Relaxed surfaces of Mo4Ta8AsSe23 (Cm)

Miller indices refer to the conventional cell with roughly a = 11.8 Å, b = 20.4 Å, c = 6.7 Å, beta = 107.0°. A slab's termination, or an adsorbate's site, needn't be the most stable one. Unless it was free, the lattice is the bulk crystal's, which may come from another functional.

A (001) slab (2 As, 8 Mo, 46 Se and 16 Ta atoms), relaxed in RPBE with the first 24 atoms held:
72
Lattice="11.8079 0 0 -5.8851 10.2368 0 0 0 24.7671" pbc="T T F"
Se 4.928 1.691 10.833
Se 7.874 3.361 10.841
Se -0.99 5.115 10.833
Se -1.011 8.502 10.841
Se 4.938 8.535 10.807
Se 1.94 0.037 10.853
Se -0.934 1.7 10.853
Se 2.012 3.478 10.906
Se 4.894 5.192 10.878
Se 2.062 6.831 10.878
Se 7.828 6.827 10.886
Se 2.017 10.189 10.886
Se 6.884 1.656 13.946
Se 1.027 1.774 13.861
Se 3.923 3.465 13.905
Se 1.049 5.128 13.905
Se 6.842 5.113 13.889
Se -1.995 6.793 13.946
As 3.952 6.831 13.947
Se 1.023 8.48 13.889
Se 6.877 8.57 13.908
Se 4.002 10.234 13.908
Se 9.826 3.417 13.955
Se -1.935 10.222 13.955
Se 2.016 3.484 7.425
As 4.941 8.54 7.413
Se 1.927 0.03 7.459
Se -0.934 1.686 7.459
Se 4.937 1.693 7.505
Se 7.871 3.365 7.503
Se -0.993 5.124 7.505
Se 4.906 5.188 7.456
Se 2.053 6.839 7.456
Se 7.81 6.829 7.451
Se -1.006 8.5 7.503
Se 2.028 10.174 7.451
Ta 8.947 1.577 9.163
Ta 2.904 1.798 9.163
Ta 0.111 3.413 9.163
Ta 5.833 3.517 9.177
Ta 8.778 5.138 9.174
Mo 2.984 5.158 9.171
Ta 0.142 6.81 9.177
Mo 5.874 6.871 9.171
Ta -3.092 8.542 9.163
Mo 3.029 8.517 9.171
Ta 0.079 10.171 9.174
Mo 5.896 10.19 9.159
Ta 1.915 0.1 15.607
Ta -0.868 1.71 15.607
Ta 4.848 1.808 15.619
Mo 1.991 3.442 15.603
Ta 7.788 3.428 15.614
Ta -0.849 5.104 15.619
Mo 4.901 5.148 15.602
Mo 2.02 6.815 15.602
Ta 7.735 6.833 15.607
Ta -0.909 8.46 15.614
Mo 4.922 8.507 15.592
Ta 2.069 10.112 15.607
Se 6.887 1.653 17.281
Se 9.827 3.409 17.278
Se 3.913 3.477 17.321
Se 1.065 5.125 17.321
Se 6.835 5.118 17.327
Se -1.999 6.794 17.281
Se 3.956 6.837 17.268
Se 1.031 8.476 17.327
Se 6.871 8.569 17.301
Se -1.942 10.218 17.278
Se 4.004 10.228 17.301
Se 1.029 1.779 17.351

A (001) slab (2 As, 8 Mo, 46 Se and 16 Ta atoms), relaxed in RPBE with the first 36 atoms held:
72
Lattice="11.8079 0 0 -5.8851 10.2368 0 0 0 24.7671" pbc="T T F"
Se 1.927 0.03 6.209
Se -0.934 1.686 6.209
Se 2.016 3.484 6.175
Se 4.906 5.188 6.206
Se 2.053 6.839 6.206
Se 7.81 6.829 6.201
As 4.941 8.54 6.163
Se 2.028 10.174 6.201
Se 4.937 1.693 6.255
Se 7.871 3.365 6.253
Se -0.993 5.124 6.255
Se -1.006 8.5 6.253
Ta 8.947 1.577 7.913
Ta 2.904 1.798 7.913
Ta 0.111 3.413 7.913
Ta 5.833 3.517 7.927
Ta 8.778 5.138 7.924
Mo 2.984 5.158 7.921
Ta 0.142 6.81 7.927
Mo 5.874 6.871 7.921
Ta -3.092 8.542 7.913
Mo 3.029 8.517 7.921
Ta 0.079 10.171 7.924
Mo 5.896 10.19 7.909
Se 1.94 0.037 9.603
Se -0.934 1.7 9.603
Se 4.928 1.691 9.583
Se 7.874 3.361 9.591
Se -0.99 5.115 9.583
Se 4.894 5.192 9.628
Se 2.062 6.831 9.628
Se 7.828 6.827 9.636
Se -1.011 8.502 9.591
Se 4.938 8.535 9.557
Se 2.017 10.189 9.636
Se 2.012 3.478 9.656
As 3.958 6.841 14.739
Se 6.881 1.647 14.841
Se 1.029 1.778 14.767
Se 9.831 3.407 14.833
Se 3.92 3.499 14.802
Se 1.08 5.142 14.802
Se 6.801 5.125 14.808
Se -2.002 6.786 14.841
Se 1.054 8.45 14.808
Se 6.845 8.556 14.815
Se -1.946 10.221 14.833
Se 4.006 10.199 14.815
Ta 1.912 0.087 16.502
Ta -0.877 1.701 16.502
Ta 4.831 1.804 16.504
Ta 7.801 3.422 16.495
Mo 1.999 3.454 16.507
Ta -0.843 5.088 16.504
Mo 4.857 5.198 16.53
Mo 2.085 6.802 16.53
Ta 7.716 6.838 16.51
Ta -0.922 8.468 16.495
Mo 4.894 8.458 16.526
Ta 2.083 10.097 16.51
Se 6.878 1.654 18.16
Se 1.028 1.777 18.238
Se 9.826 3.406 18.166
Se 3.916 3.475 18.222
Se 1.061 5.127 18.222
Se 6.826 5.104 18.213
Se -1.994 6.787 18.16
Se 3.957 6.839 18.242
Se 1.023 8.461 18.213
Se 6.868 8.568 18.208
Se -1.944 10.216 18.166
Se 4.005 10.224 18.208

A (001) slab with H added as an adsorbate (2 As, 1 H, 8 Mo, 46 Se and 16 Ta atoms), relaxed in RPBE with the first 36 atoms held:
73
Lattice="11.8079 0 0 -5.8851 10.2368 0 0 0 24.7671" pbc="T T F"
Se 1.927 0.03 6.209
Se -0.934 1.686 6.209
Se 2.016 3.484 6.175
Se 4.906 5.188 6.206
Se 2.053 6.839 6.206
Se 7.81 6.829 6.201
As 4.941 8.54 6.163
Se 2.028 10.174 6.201
Se 4.937 1.693 6.255
Se 7.871 3.365 6.253
Se -0.993 5.124 6.255
Se -1.006 8.5 6.253
Ta 8.947 1.577 7.913
Ta 2.904 1.798 7.913
Ta 0.111 3.413 7.913
Ta 5.833 3.517 7.927
Ta 8.778 5.138 7.924
Mo 2.984 5.158 7.921
Ta 0.142 6.81 7.927
Mo 5.874 6.871 7.921
Ta -3.092 8.542 7.913
Mo 3.029 8.517 7.921
Ta 0.079 10.171 7.924
Mo 5.896 10.19 7.909
Se 1.94 0.037 9.603
Se -0.934 1.7 9.603
Se 4.928 1.691 9.583
Se 7.874 3.361 9.591
Se -0.99 5.115 9.583
Se 4.894 5.192 9.628
Se 2.062 6.831 9.628
Se 7.828 6.827 9.636
Se -1.011 8.502 9.591
Se 4.938 8.535 9.557
Se 2.017 10.189 9.636
Se 2.012 3.478 9.656
Se 3.953 0.015 14.732
Se 6.91 1.684 14.741
Se 1.05 1.771 14.693
Se -1.953 3.407 14.743
Se 1.108 5.141 14.708
Se 6.804 5.128 14.714
As 3.959 6.845 14.679
Se 1.093 8.472 14.703
Se 6.846 8.57 14.729
Se 3.932 3.506 14.758
Se 4.016 10.203 14.765
Se -1.993 6.803 14.931
Ta 1.946 0.064 16.422
Ta -0.846 1.715 16.426
Ta 4.896 1.788 16.422
Ta 7.823 3.432 16.411
Mo 1.984 3.462 16.435
Ta -0.77 5.001 16.431
Ta -0.816 8.612 16.41
Ta 2.049 10.147 16.429
Mo 4.889 5.219 16.46
Mo 2.062 6.807 16.458
Ta 7.601 6.836 16.451
Mo 4.913 8.444 16.458
Se -1.969 6.808 17.922
Se 3.957 0.013 18.106
Se 6.91 1.692 18.097
Se 9.848 3.398 18.103
Se 3.931 3.473 18.117
Se 4.009 10.23 18.108
Se 1.05 1.763 18.159
Se 1.093 5.119 18.178
Se 6.827 5.092 18.165
Se 3.951 6.841 18.164
Se 1.061 8.493 18.167
Se 6.863 8.594 18.158
H -1.933 6.837 19.421

A (001) slab with H added as an adsorbate (2 As, 1 H, 8 Mo, 46 Se and 16 Ta atoms), relaxed in RPBE with the first 36 atoms held:
73
Lattice="11.8079 0 0 -5.8851 10.2368 0 0 0 24.7671" pbc="T T F"
Se 1.927 0.03 6.209
Se -0.934 1.686 6.209
Se 2.016 3.484 6.175
Se 4.906 5.188 6.206
Se 2.053 6.839 6.206
Se 7.81 6.829 6.201
As 4.941 8.54 6.163
Se 2.028 10.174 6.201
Se 4.937 1.693 6.255
Se 7.871 3.365 6.253
Se -0.993 5.124 6.255
Se -1.006 8.5 6.253
Ta 8.947 1.577 7.913
Ta 2.904 1.798 7.913
Ta 0.111 3.413 7.913
Ta 5.833 3.517 7.927
Ta 8.778 5.138 7.924
Mo 2.984 5.158 7.921
Ta 0.142 6.81 7.927
Mo 5.874 6.871 7.921
Ta -3.092 8.542 7.913
Mo 3.029 8.517 7.921
Ta 0.079 10.171 7.924
Mo 5.896 10.19 7.909
Se 1.94 0.037 9.603
Se -0.934 1.7 9.603
Se 4.928 1.691 9.583
Se 7.874 3.361 9.591
Se -0.99 5.115 9.583
Se 4.894 5.192 9.628
Se 2.062 6.831 9.628
Se 7.828 6.827 9.636
Se -1.011 8.502 9.591
Se 4.938 8.535 9.557
Se 2.017 10.189 9.636
Se 2.012 3.478 9.656
Se 4.025 0.138 14.83
Se 6.976 1.803 14.816
Se 1.114 1.926 14.751
Se -1.887 3.558 14.83
Se 4.004 3.649 14.78
Se 1.168 5.29 14.78
Se 6.895 5.292 14.788
Se -1.914 6.946 14.816
As 4.048 6.997 14.822
Se 1.152 8.615 14.788
Se 9.986 0.119 14.856
Se -4.874 8.716 14.856
Ta 8.016 0.034 16.505
Ta 2.003 0.266 16.505
Ta -0.767 1.869 16.505
Ta 4.929 1.973 16.48
Mo 2.081 3.596 16.493
Ta 7.875 3.58 16.478
Ta -0.746 5.257 16.48
Mo 4.979 5.298 16.518
Ta -3.965 6.966 16.505
Mo 2.112 6.957 16.518
Ta -0.822 8.611 16.478
Mo 5.019 8.674 16.604
Se 4.053 0.143 18.144
Se -1.895 3.585 18.144
Se 9.91 0.266 18.242
Se 6.959 1.826 18.156
Se 3.998 3.61 18.213
Se 1.137 5.265 18.213
Se 6.927 5.26 18.216
Se -1.886 6.943 18.156
Se 3.999 6.911 18.2
Se 1.107 8.627 18.216
Se -4.709 8.724 18.242
Se 1.125 1.945 18.252
H 5.108 8.829 18.345

A (001) slab with H added as an adsorbate (2 As, 1 H, 8 Mo, 46 Se and 16 Ta atoms), relaxed in RPBE with the first 36 atoms held:
73
Lattice="11.8079 0 0 -5.8851 10.2368 0 0 0 24.7671" pbc="T T F"
Se 1.927 0.03 6.209
Se -0.934 1.686 6.209
Se 2.016 3.484 6.175
Se 4.906 5.188 6.206
Se 2.053 6.839 6.206
Se 7.81 6.829 6.201
As 4.941 8.54 6.163
Se 2.028 10.174 6.201
Se 4.937 1.693 6.255
Se 7.871 3.365 6.253
Se -0.993 5.124 6.255
Se -1.006 8.5 6.253
Ta 8.947 1.577 7.913
Ta 2.904 1.798 7.913
Ta 0.111 3.413 7.913
Ta 5.833 3.517 7.927
Ta 8.778 5.138 7.924
Mo 2.984 5.158 7.921
Ta 0.142 6.81 7.927
Mo 5.874 6.871 7.921
Ta -3.092 8.542 7.913
Mo 3.029 8.517 7.921
Ta 0.079 10.171 7.924
Mo 5.896 10.19 7.909
Se 1.94 0.037 9.603
Se -0.934 1.7 9.603
Se 4.928 1.691 9.583
Se 7.874 3.361 9.591
Se -0.99 5.115 9.583
Se 4.894 5.192 9.628
Se 2.062 6.831 9.628
Se 7.828 6.827 9.636
Se -1.011 8.502 9.591
Se 4.938 8.535 9.557
Se 2.017 10.189 9.636
Se 2.012 3.478 9.656
Se 4.218 0.171 14.828
Se 10.178 0.151 14.809
Se 7.168 1.837 14.822
Se 1.315 1.969 14.792
Se -1.687 3.587 14.829
Se 4.19 3.677 14.838
Se 1.363 5.316 14.839
Se 7.088 5.306 14.778
Se -1.712 6.973 14.822
As 4.231 7.01 14.773
Se 1.335 8.636 14.781
Se -4.675 8.744 14.808
Ta 8.236 0.046 16.488
Ta 2.2 0.257 16.503
Ta -0.604 1.882 16.506
Ta 5.144 1.969 16.497
Ta 8.076 3.618 16.485
Ta -0.593 5.283 16.497
Mo 5.181 5.367 16.528
Ta -3.802 7.004 16.487
Mo 2.339 7.016 16.534
Ta -0.624 8.649 16.484
Mo 5.181 8.648 16.516
Mo 2.272 3.633 16.573
Se 4.227 0.16 18.162
Se 10.162 0.163 18.194
Se 7.182 1.841 18.152
Se -1.702 3.588 18.165
Se 4.306 3.643 18.243
Se 7.138 5.298 18.219
Se -1.721 6.99 18.152
Se 4.245 7.022 18.219
Se -4.656 8.737 18.192
Se 1.301 8.684 18.221
Se 1.275 1.887 18.264
H 2.271 3.955 18.331
Se 1.256 5.442 18.276

A (001) slab with H added as an adsorbate (2 As, 1 H, 8 Mo, 46 Se and 16 Ta atoms), relaxed in RPBE with the first 36 atoms held:
73
Lattice="11.8079 0 0 -5.8851 10.2368 0 0 0 24.7671" pbc="T T F"
Se 1.927 0.03 6.209
Se -0.934 1.686 6.209
Se 2.016 3.484 6.175
Se 4.906 5.188 6.206
Se 2.053 6.839 6.206
Se 7.81 6.829 6.201
As 4.941 8.54 6.163
Se 2.028 10.174 6.201
Se 4.937 1.693 6.255
Se 7.871 3.365 6.253
Se -0.993 5.124 6.255
Se -1.006 8.5 6.253
Ta 8.947 1.577 7.913
Ta 2.904 1.798 7.913
Ta 0.111 3.413 7.913
Ta 5.833 3.517 7.927
Ta 8.778 5.138 7.924
Mo 2.984 5.158 7.921
Ta 0.142 6.81 7.927
Mo 5.874 6.871 7.921
Ta -3.092 8.542 7.913
Mo 3.029 8.517 7.921
Ta 0.079 10.171 7.924
Mo 5.896 10.19 7.909
Se 1.94 0.037 9.603
Se -0.934 1.7 9.603
Se 4.928 1.691 9.583
Se 7.874 3.361 9.591
Se -0.99 5.115 9.583
Se 4.894 5.192 9.628
Se 2.062 6.831 9.628
Se 7.828 6.827 9.636
Se -1.011 8.502 9.591
Se 4.938 8.535 9.557
Se 2.017 10.189 9.636
Se 2.012 3.478 9.656
As 3.964 6.85 14.74
Se 3.974 0.025 14.8
Se 1.074 1.757 14.832
Se 3.941 3.501 14.821
Se 1.096 5.138 14.8
Se -1.955 6.752 14.811
Se 6.819 8.551 14.781
Se 4.007 10.192 14.836
Se 6.897 1.667 14.857
Se -1.947 3.407 14.851
Se 6.81 5.166 14.868
Se 1.037 8.438 14.86
Ta -0.867 1.694 16.52
Ta 4.849 1.804 16.524
Ta 7.833 3.433 16.514
Mo 2.029 3.497 16.529
Ta -0.809 5.088 16.522
Mo 2.112 6.759 16.55
Ta 7.792 6.936 16.527
Mo 4.884 8.449 16.541
H -2.945 8.536 16.519
Ta -1.003 8.459 16.52
Ta 2.075 10.111 16.526
Ta -3.881 10.219 16.523
Mo 4.811 5.224 16.555
Se 3.976 0.019 18.241
Se 6.895 1.673 18.181
Se 1.07 1.751 18.213
Se -1.953 3.408 18.184
Se 3.942 3.476 18.246
Se 6.832 5.146 18.194
Se -1.953 6.753 18.23
Se 1.013 8.45 18.201
Se 4.007 10.22 18.219
Se 1.071 5.126 18.263
Se 3.954 6.849 18.284
Se 6.839 8.554 18.278

A (001) slab with H added as an adsorbate (2 As, 1 H, 8 Mo, 46 Se and 16 Ta atoms), relaxed in RPBE with the first 36 atoms held:
73
Lattice="11.8079 0 0 -5.8851 10.2368 0 0 0 24.7671" pbc="T T F"
Se 6.887 1.653 6.236
Se 1.029 1.779 6.166
Se 9.827 3.409 6.239
Se 3.913 3.477 6.196
Se 1.065 5.125 6.196
Se 6.835 5.118 6.19
Se -1.999 6.794 6.236
Se 3.956 6.837 6.249
Se 1.031 8.476 6.19
Se 6.871 8.569 6.216
Se -1.942 10.218 6.239
Se 4.004 10.228 6.216
Ta 1.915 0.1 7.91
Ta -0.868 1.71 7.91
Ta 4.848 1.808 7.898
Mo 1.991 3.442 7.914
Ta 7.788 3.428 7.903
Ta -0.849 5.104 7.898
Mo 4.901 5.148 7.915
Mo 2.02 6.815 7.915
Ta 7.735 6.833 7.91
Ta -0.909 8.46 7.903
Mo 4.922 8.507 7.925
Ta 2.069 10.112 7.91
Se 6.884 1.656 9.571
Se 9.826 3.417 9.562
Se 3.923 3.465 9.612
Se 1.049 5.128 9.612
Se 6.842 5.113 9.628
Se -1.995 6.793 9.571
As 3.952 6.831 9.57
Se 1.023 8.48 9.628
Se 6.877 8.57 9.609
Se -1.935 10.222 9.562
Se 4.002 10.234 9.609
Se 1.027 1.774 9.656
Se 1.958 0.048 14.834
Se -0.935 1.722 14.834
Se 2.027 3.503 14.808
Se 4.906 5.174 14.807
Se 2.04 6.832 14.807
Se 7.839 6.832 14.826
Se 2.016 10.201 14.826
Se 4.938 1.705 14.898
Se 7.877 3.371 14.863
Se -0.983 5.131 14.898
Se -1.003 8.509 14.863
Se 4.947 8.551 14.934
Mo 0.04 0.069 16.538
Ta 8.942 1.61 16.537
Ta 2.892 1.806 16.544
Ta 0.125 3.408 16.544
Ta 5.852 3.549 16.542
Ta 8.766 5.129 16.543
Mo 2.995 5.177 16.542
Ta 0.16 6.842 16.542
Mo 5.923 6.783 16.533
Mo 2.928 8.515 16.533
Ta -3.061 8.555 16.537
Ta 0.077 10.156 16.543
As 4.946 8.549 18.038
Se 1.948 0.044 18.246
Se -0.933 1.711 18.246
Se 4.939 1.706 18.187
Se 7.881 3.365 18.221
Se -0.982 5.132 18.187
Se -1.011 8.509 18.221
Se 2.028 3.506 18.278
Se 4.912 5.186 18.271
Se 2.048 6.844 18.271
Se 7.825 6.837 18.251
Se 2.027 10.192 18.251
H 4.94 8.537 19.563
